Relaxed structures from a DFT study of the aqueous equilibrium [Ga(C6H5N3)(H2O)5]³⁺ ⇌ [Ga(C6H5N3)(OH)(H2O)4]²⁺ + H⁺; ligand, in any protonation state: benzotriazole

They can include metastable forms and fragments. Learned potentials proposed many of the starting structures.

A dissolved species (6 C, 1 Ga, 15 H, 3 N and 5 O atoms, charge +3, singlet), relaxed in B3LYP-D4 in a continuum of water:
30
pbc="F F F"
Ga 0.018 -1.086 -1.228
C -0.99 1.469 1.969
C -0.704 2.415 2.965
C 0.616 2.83 3.04
C 1.616 2.327 2.162
C 1.332 1.394 1.178
C -0.005 0.967 1.093
N -0.655 0.076 0.267
N -1.922 0.007 0.579
N -2.132 0.825 1.583
H -1.478 2.794 3.634
H 0.902 3.564 3.796
H 2.639 2.691 2.271
H 2.097 1.009 0.505
O -1.456 -0.473 -2.461
O 1.228 0.325 -1.966
O -1.141 -2.592 -0.55
O 1.537 -1.735 -0.09
O 0.689 -2.303 -2.689
H -3.074 0.907 1.972
H -2.177 -1.107 -2.629
H -1.179 -0.125 -3.327
H 1.574 0.165 -2.862
H 0.934 1.253 -1.935
H -1.969 -2.345 -0.098
H -1.366 -3.289 -1.193
H 1.455 -2.634 0.276
H 2.433 -1.661 -0.463
H 1.121 -3.13 -2.409
H 0.055 -2.536 -3.391

A dissolved species (6 C, 1 Ga, 15 H, 3 N and 5 O atoms, charge +3, singlet), relaxed in B3LYP-D4 in a continuum of water:
30
pbc="F F F"
Ga 0.842 -1.26 -0.638
C -1.842 1.169 1.517
C -2.436 2.395 1.857
C -1.937 3.507 1.199
C -0.889 3.411 0.242
C -0.304 2.201 -0.092
C -0.803 1.065 0.569
N -0.485 -0.274 0.505
N -1.238 -0.96 1.324
N -2.044 -0.12 1.926
H -3.238 2.457 2.593
H -2.359 4.491 1.419
H -0.539 4.324 -0.244
H 0.5 2.127 -0.823
O 2.277 0.106 -0.348
O 2.09 -2.315 -1.827
O 0.24 -0.265 -2.273
O 1.504 -2.343 0.929
O -0.535 -2.674 -1.036
H -2.716 -0.474 2.61
H 3.182 -0.156 -0.596
H 2.336 0.542 0.522
H 2.878 -2.703 -1.407
H 2.391 -1.883 -2.646
H 0.887 0.33 -2.693
H -0.166 -0.793 -2.983
H 2.429 -2.2 1.199
H 1.367 -3.306 0.888
H -0.195 -3.532 -1.349
H -1.197 -2.868 -0.347

A dissolved species (6 C, 1 Ga, 15 H, 3 N and 5 O atoms, charge +3, singlet), relaxed in B3LYP-D4 in a continuum of water:
30
pbc="F F F"
Ga -0.785 0.8 1.221
C 0.144 -1.601 -2.118
C 1.023 -2.184 -3.044
C 2.364 -1.875 -2.879
C 2.817 -1.02 -1.837
C 1.948 -0.445 -0.924
C 0.584 -0.751 -1.083
N -0.551 -0.375 -0.395
N -1.608 -0.927 -0.929
N -1.211 -1.654 -1.946
H 0.664 -2.838 -3.84
H 3.098 -2.297 -3.568
H 3.886 -0.812 -1.758
H 2.297 0.213 -0.129
O 0.284 2.311 0.447
O -1.915 -0.604 2.122
O 0.819 -0.013 2.113
O -2.434 1.655 0.452
O -1.05 1.922 2.882
H -1.904 -2.17 -2.493
H 0.812 2.197 -0.363
H 0.818 2.842 1.065
H -2.492 -1.163 1.569
H -2.454 -0.304 2.876
H 1.615 0.542 2.188
H 0.67 -0.42 2.985
H -3.276 1.486 0.911
H -2.387 2.613 0.286
H -1.517 2.769 2.767
H -0.26 2.104 3.422

A dissolved species (6 C, 1 Ga, 15 H, 3 N and 5 O atoms, charge +3, singlet), relaxed in B3LYP-D4 in a continuum of water:
30
pbc="F F F"
Ga 1.617 0.073 0.327
C -2.511 0.84 -0.074
C -3.82 0.534 -0.48
C -3.975 -0.665 -1.156
C -2.876 -1.528 -1.423
C -1.585 -1.225 -1.022
C -1.415 -0.009 -0.334
N -0.314 0.62 0.206
N -0.664 1.752 0.759
N -1.958 1.893 0.601
H -4.655 1.203 -0.271
H -4.969 -0.961 -1.497
H -3.061 -2.461 -1.96
H -0.744 -1.886 -1.226
O 1.808 -0.402 -1.608
O 2.236 1.927 -0.155
O 1.601 0.554 2.289
O 1.108 -1.809 0.802
O 3.548 -0.482 0.52
H -2.42 2.725 0.973
H 1.024 -0.559 -2.163
H 2.457 -1.093 -1.829
H 2.811 2.006 -0.938
H 2.643 2.458 0.552
H 1.001 1.269 2.571
H 2.466 0.736 2.699
H 1.193 -2.062 1.739
H 1.502 -2.527 0.276
H 4.203 0.232 0.623
H 3.749 -1.151 1.199

A dissolved species with 12 outer waters (6 C, 1 Ga, 39 H, 3 N and 17 O atoms, charge +3, singlet), relaxed in B3LYP-D4 in a continuum of water:
66
pbc="F F F"
Ga -0.029 0.292 0.245
C 0.712 -2.81 -2.554
C 1.546 -3.634 -3.328
C 2.909 -3.455 -3.15
C 3.428 -2.495 -2.239
C 2.606 -1.682 -1.476
C 1.219 -1.856 -1.647
N 0.12 -1.244 -1.088
N -0.973 -1.753 -1.588
N -0.645 -2.683 -2.455
H 1.138 -4.367 -4.025
H 3.608 -4.067 -3.724
H 4.512 -2.397 -2.142
H 3.006 -0.947 -0.78
O 1.378 1.32 -0.785
O -1.265 -0.796 1.375
O 1.48 -0.444 1.314
O -1.432 1.122 -0.916
O -0.268 1.847 1.515
H -1.425 -3.171 -2.971
H 1.138 2.226 -1.131
H 2.186 1.465 -0.245
H -2.014 -1.326 0.989
H -1.607 -0.341 2.19
H 2.255 0.153 1.432
H 1.323 -0.962 2.153
H -2.33 0.678 -1
H -1.583 2.084 -0.735
H -0.598 2.668 1.065
H 0.494 2.099 2.115
O 1.656 2.362 3.268
H 1.329 1.711 3.953
H 1.659 3.233 3.693
O 1.053 3.872 -1.478
H 1.863 4.14 -0.965
H 1.198 4.152 -2.395
O -3.771 -0.067 -1.213
H -4.525 0.471 -0.923
H -3.738 -0.839 -0.598
O 1.152 -1.851 3.544
H 1.918 -2.402 3.774
H 0.395 -2.458 3.525
O -3.342 -2.207 0.43
H -3.98 -2.498 1.102
H -3.109 -3.003 -0.075
O 3.248 4.251 0.038
H 3.164 4.892 0.761
H 3.314 3.377 0.479
O -4.257 -1.327 -3.655
H -3.972 -0.732 -4.365
H -4.076 -0.834 -2.82
O 0.559 0.536 4.9
H 0.84 -0.331 4.535
H -0.369 0.618 4.594
O 3.269 1.633 1.254
H 2.852 1.96 2.092
H 4.196 1.43 1.456
O -1.255 3.686 -0.133
H -0.479 3.983 -0.671
H -1.853 4.44 -0.026
O -1.893 0.713 3.505
H -2.799 0.919 3.781
H -1.596 1.465 2.955
O -2.824 -3.65 -3.747
H -3.39 -2.835 -3.715
H -3.327 -4.332 -3.274

A dissolved species (6 C, 1 Ga, 14 H, 3 N and 5 O atoms, charge +2, singlet), relaxed in B3LYP-D4 in a continuum of water:
29
pbc="F F F"
Ga 1.489 -0.526 -0.528
C -2.253 1.349 0.171
C -3.367 1.656 0.969
C -3.359 1.116 2.246
C -2.291 0.303 2.715
C -1.192 0.003 1.927
C -1.187 0.548 0.63
N -0.292 0.467 -0.413
N -0.737 1.139 -1.439
N -1.895 1.667 -1.109
H -4.182 2.279 0.6
H -4.198 1.318 2.915
H -2.345 -0.097 3.73
H -0.372 -0.618 2.284
O 2.02 -0.146 1.204
O 0.936 -0.974 -2.465
O 3.162 -1.644 -1.062
O 0.55 -2.291 -0.067
O 2.426 1.113 -1.352
H -2.402 2.234 -1.792
H 2.893 -0.519 1.395
H 1.673 -1.17 -3.07
H 0.387 -0.299 -2.905
H 3.219 -2.511 -0.624
H 4.012 -1.201 -0.897
H 0.485 -2.966 -0.765
H 0.887 -2.738 0.728
H 2.81 1.017 -2.24
H 3.122 1.491 -0.786

A dissolved species (6 C, 1 Ga, 12 H, 3 N and 4 O atoms, charge +2, singlet), relaxed in B3LYP-D4 in a continuum of water:
26
pbc="F F F"
Ga -1.067 1.201 -1.097
C 1.207 -1.809 0.664
C 1.797 -2.438 1.771
C 1.59 -1.819 2.994
C 0.828 -0.624 3.118
C 0.245 -0.005 2.025
C 0.452 -0.625 0.781
N 0.038 -0.317 -0.496
N 0.479 -1.204 -1.35
N 1.17 -2.09 -0.675
H 2.377 -3.355 1.667
H 2.023 -2.26 3.894
H 0.7 -0.186 4.11
H -0.342 0.909 2.115
O -0.486 1.72 -2.9
O -2.375 -0.107 -2.004
O 0.354 2.475 -0.358
O -2.331 2.063 -0.127
H 1.602 -2.872 -1.173
H -1.127 1.631 -3.63
H -0.038 2.58 -3.002
H -3.186 0.302 -2.356
H -2.045 -0.699 -2.704
H 1.245 2.453 -0.75
H 0.099 3.413 -0.299
H -3.209 1.664 -0.218

A dissolved species (6 C, 1 Ga, 14 H, 3 N and 5 O atoms, charge +2, singlet), relaxed in B3LYP-D4 in a continuum of water:
29
pbc="F F F"
Ga -0.987 0.981 -1.279
C 0.672 -1.782 1.491
C 1.593 -2.194 2.466
C 2.566 -1.268 2.804
C 2.625 0.018 2.2
C 1.715 0.424 1.238
C 0.722 -0.508 0.885
N -0.327 -0.472 -0.008
N -0.982 -1.601 0.021
N -0.403 -2.384 0.901
H 1.538 -3.183 2.923
H 3.313 -1.529 3.558
H 3.416 0.705 2.508
H 1.762 1.409 0.776
O -1.608 2.352 -2.355
O -1.111 -0.501 -2.731
O 0.988 1.289 -1.795
O -0.78 2.325 0.259
O -2.9 0.518 -0.607
H -0.78 -3.321 1.064
H -1.552 2.139 -3.298
H -1.677 -0.266 -3.487
H -1.401 -1.385 -2.443
H 1.087 1.967 -2.486
H 1.5 0.518 -2.094
H -1.123 3.208 0.037
H -1.165 2.092 1.122
H -3.111 -0.423 -0.475
H -3.589 0.872 -1.195

A dissolved species (6 C, 1 Ga, 14 H, 3 N and 5 O atoms, charge +2, singlet), relaxed in B3LYP-D4 in a continuum of water:
29
pbc="F F F"
Ga 1.243 1.337 0.471
C -0.96 -2.013 -0.932
C -2.118 -2.792 -1.082
C -3.258 -2.298 -0.469
C -3.252 -1.08 0.265
C -2.108 -0.313 0.412
C -0.943 -0.804 -0.207
N 0.351 -0.334 -0.281
N 1.088 -1.156 -0.979
N 0.327 -2.152 -1.37
H -2.111 -3.725 -1.648
H -4.192 -2.858 -0.549
H -4.182 -0.742 0.727
H -2.104 0.619 0.974
O 2.003 2.855 1.208
O 2.1 1.574 -1.411
O 0.274 0.991 2.253
O 2.8 0.087 1.053
O -0.4 2.407 -0.168
H 0.733 -2.902 -1.934
H 2.868 3.056 0.824
H 2.748 2.299 -1.461
H 2.534 0.796 -1.803
H 0.217 0.076 2.579
H 0.649 1.517 2.98
H 3.079 -0.608 0.43
H 3.607 0.572 1.299
H -0.741 2.228 -1.061
H -0.25 3.367 -0.121

A dissolved species (6 C, 1 Ga, 14 H, 3 N and 5 O atoms, charge +2, singlet), relaxed in B3LYP-D4 in a continuum of water:
29
pbc="F F F"
Ga 1.518 0.337 -0.849
C -2.403 0.119 0.791
C -3.334 -0.328 1.741
C -2.828 -1.137 2.746
C -1.451 -1.492 2.808
C -0.533 -1.049 1.871
C -1.036 -0.225 0.847
N -0.442 0.384 -0.235
N -1.332 1.047 -0.921
N -2.497 0.901 -0.327
H -4.388 -0.053 1.684
H -3.503 -1.517 3.515
H -1.114 -2.135 3.624
H 0.521 -1.319 1.916
O 1.651 2.394 -0.98
O 2.424 0.258 0.762
O 1.351 -1.706 -1.046
O 3.308 0.262 -1.879
O 0.764 0.41 -2.762
H 1 2.862 -1.531
H -3.324 1.351 -0.725
H 1.657 2.844 -0.117
H 1.905 0.617 1.496
H 1.377 -2.069 -1.948
H 1.998 -2.211 -0.524
H 3.447 -0.535 -2.419
H 4.078 0.322 -1.287
H -0.129 0.799 -2.83
H 1.315 0.868 -3.421

A dissolved species (6 C, 1 Ga, 14 H, 3 N and 5 O atoms, charge +2, singlet), relaxed in B3LYP-D4 in a continuum of water:
29
pbc="F F F"
Ga 1.53 -0.18 0.464
C -2.581 -0.707 -0.035
C -3.863 -0.399 -0.534
C -3.965 0.697 -1.375
C -2.826 1.476 -1.719
C -1.558 1.185 -1.237
C -1.449 0.071 -0.381
N -0.403 -0.516 0.277
N -0.885 -1.572 0.969
N -2.164 -1.709 0.804
H -4.731 -1.004 -0.264
H -4.938 0.976 -1.786
H -2.957 2.332 -2.385
H -0.69 1.786 -1.505
O 2.019 -1.373 -1.107
O 1.595 -1.707 1.792
O 3.526 -0.006 0.773
O 1.655 1.358 -0.815
O 1.242 1.186 1.94
H 1.416 -2.115 -1.29
H 2.921 -1.74 -1.108
H 0.659 -2.058 1.763
H 2.186 -2.443 1.555
H 3.861 -0.254 1.654
H 3.921 0.858 0.557
H 1.865 2.233 -0.445
H 2.207 1.24 -1.608
H 1.974 1.306 2.571
H 0.433 1.078 2.472

A dissolved species (6 C, 1 Ga, 14 H, 3 N and 5 O atoms, charge +2, singlet), relaxed in B3LYP-D4 in a continuum of water:
29
pbc="F F F"
Ga -1.221 -0.636 1.311
C 2 1.053 -0.893
C 2.68 1.407 -2.07
C 2.039 1.083 -3.254
C 0.773 0.434 -3.274
C 0.105 0.084 -2.112
C 0.746 0.407 -0.901
N 0.403 0.227 0.421
N 1.336 0.708 1.197
N 2.287 1.199 0.435
H 3.649 1.906 -2.043
H 2.516 1.332 -4.205
H 0.317 0.205 -4.24
H -0.865 -0.41 -2.131
O -1.068 -2.164 -0.069
O 0.138 -1.705 2.457
O -2.411 0.39 -0.025
O -1.191 0.964 2.617
O -2.674 -1.315 2.237
H -0.254 -2.04 3.282
H -0.318 1.296 2.892
H -1.773 -2.18 -0.74
H -3.062 -2.076 1.78
H -2.16 1.294 -0.284
H 3.11 1.622 0.869
H -3.335 0.437 0.276
H -1.692 0.8 3.435
H -1.048 -3.053 0.326
H 0.972 -1.269 2.708

A dissolved species (6 C, 1 Ga, 14 H, 3 N and 5 O atoms, charge +2, singlet), relaxed in B3LYP-D4 in a continuum of water:
29
pbc="F F F"
Ga -1.734 -0.072 0.338
C 2.489 -0.529 0.237
C 3.735 -0.442 -0.403
C 3.716 0.067 -1.692
C 2.508 0.474 -2.324
C 1.28 0.389 -1.69
C 1.288 -0.125 -0.38
N 0.288 -0.353 0.54
N 0.789 -0.858 1.633
N 2.09 -0.967 1.47
H 4.656 -0.758 0.089
H 4.654 0.16 -2.243
H 2.557 0.866 -3.343
H 0.354 0.697 -2.175
O -2.008 -0.837 -1.327
O -2.156 -1.774 1.421
O -1.685 0.784 2.207
O -3.76 0.333 0.428
O -1.387 1.837 -0.364
H -1.572 -1.973 2.174
H 2.66 -1.346 2.228
H -1.254 -1.37 -1.615
H -2.177 -2.577 0.872
H -2.533 0.965 2.65
H -1.142 1.585 2.31
H -4.015 1.252 0.623
H -4.217 0.095 -0.398
H -1.527 1.926 -1.322
H -1.897 2.552 0.057

A dissolved species with 12 outer waters (6 C, 1 Ga, 38 H, 3 N and 17 O atoms, charge +2, singlet), relaxed in B3LYP-D4 in a continuum of water:
65
pbc="F F F"
Ga 0.338 0.003 -0.332
C -3.34 1.795 0.928
C -4.498 1.828 1.723
C -4.715 0.718 2.522
C -3.818 -0.386 2.533
C -2.677 -0.417 1.749
C -2.442 0.707 0.933
N -1.439 1.027 0.048
N -1.678 2.203 -0.469
N -2.798 2.673 0.036
H -5.18 2.679 1.705
H -5.599 0.684 3.163
H -4.041 -1.237 3.18
H -2 -1.267 1.759
O 0.664 -0.094 1.546
O -0.021 0.045 -2.337
O 2.069 -1.023 -0.734
O -0.694 -1.741 -0.427
O 1.306 1.748 -0.615
H -3.151 3.613 -0.275
H 1.61 -0.255 1.679
H 0.754 -0.288 -2.872
H -0.226 0.95 -2.705
H 2.124 -1.933 -0.315
H 2.872 -0.518 -0.434
H -0.628 -2.194 -1.282
H -0.543 -2.433 0.295
H 1.956 1.732 -1.377
H 1.83 2.064 0.168
O 2.214 -0.761 -3.541
H 2.463 -1.299 -2.769
H 2.309 -1.329 -4.345
O -2.044 -5.559 1.684
H -1.669 -6.417 1.43
H -2.816 -5.45 1.105
O 2.803 2.501 1.507
H 2.053 2.497 2.157
H 3.131 3.413 1.477
O 2.203 -3.464 0.289
H 2.904 -3.566 0.95
H 1.354 -3.59 0.782
O -0.252 -3.498 1.453
H -0.258 -2.993 2.305
H -0.897 -4.242 1.54
O -3.742 5.12 -0.768
H -3.812 5.206 -1.732
H -3.176 5.86 -0.495
O 0.476 2.207 2.865
H 0.449 1.318 2.406
H 0.448 2.008 3.813
O 4.153 0.518 0.027
H 4.953 0.14 0.423
H 3.809 1.173 0.674
O 2.427 -2.22 -5.842
H 3.334 -2.487 -6.058
H 1.925 -3.051 -5.832
O 3.226 1.6 -2.457
H 2.963 0.812 -2.982
H 3.821 1.245 -1.767
O -0.643 2.538 -3.107
H -0.957 2.717 -2.195
H 0.164 3.066 -3.205
O -0.136 -1.745 3.522
H 0.654 -1.86 4.071
H 0.129 -1.088 2.821
